Relaxed crystal structures

CuNbF6 (R-3), relaxed in r2SCAN+rVV10:
{"group": "R-3", "cell": {"a": 5.021, "c": 14.264}, "sites": [["Cu", "3a", 0, 0, 0], ["Nb", "3b", 0, 0, 0.5], ["F", "18f", 0.0185, 0.3597, 0.2454]]}

AgTaF6 (P42/mcm), relaxed in r2SCAN+rVV10:
{"group": "P4_2/mcm", "cell": {"a": 4.97, "c": 9.265}, "sites": [["Ag", "2b", 0, 0, 0.25], ["Ta", "2c", 0.5, 0.5, 0], ["F", "4i", 0.2281, 0.2281, 0], ["F", "8o", 0.307, 0.307, 0.3558]]}

CuNbF6 (P42/mcm), relaxed in r2SCAN+rVV10:
{"group": "P4_2/mcm", "cell": {"a": 4.699, "c": 8.773}, "sites": [["Cu", "2b", 0, 0, 0.25], ["Nb", "2c", 0.5, 0.5, 0], ["F", "4i", 0.2141, 0.2141, 0], ["F", "8o", 0.29, 0.29, 0.3488]]}

AgNbF6 (R-3), relaxed in r2SCAN+rVV10:
{"group": "R-3", "cell": {"a": 5.144, "c": 15.752}, "sites": [["Ag", "3a", 0, 0, 0], ["Nb", "3b", 0, 0, 0.5], ["F", "18f", 0.0428, 0.3558, 0.2372]]}

CuTaF6 (R-3), relaxed in r2SCAN+rVV10:
{"group": "R-3", "cell": {"a": 5.038, "c": 14.391}, "sites": [["Cu", "3a", 0, 0, 0], ["Ta", "3b", 0, 0, 0.5], ["F", "18f", 0.0215, 0.3601, 0.2442]]}

AgTaF6 (R-3), relaxed in r2SCAN+rVV10:
{"group": "R-3", "cell": {"a": 5.129, "c": 15.967}, "sites": [["Ag", "3a", 0, 0, 0], ["Ta", "3b", 0, 0, 0.5], ["F", "18f", 0.0407, 0.3558, 0.2363]]}

AgNbF6 (P42/mcm), relaxed in r2SCAN+rVV10:
{"group": "P4_2/mcm", "cell": {"a": 4.96, "c": 9.252}, "sites": [["Ag", "2b", 0, 0, 0.25], ["Nb", "2c", 0.5, 0.5, 0], ["F", "4i", 0.2278, 0.2278, 0], ["F", "8o", 0.3066, 0.3066, 0.3558]]}

CuTaF6 (P42/mcm), relaxed in r2SCAN+rVV10:
{"group": "P4_2/mcm", "cell": {"a": 4.71, "c": 8.866}, "sites": [["Cu", "2b", 0, 0, 0.25], ["Ta", "2c", 0.5, 0.5, 0], ["F", "4i", 0.2148, 0.2148, 0], ["F", "8o", 0.2922, 0.2922, 0.3501]]}
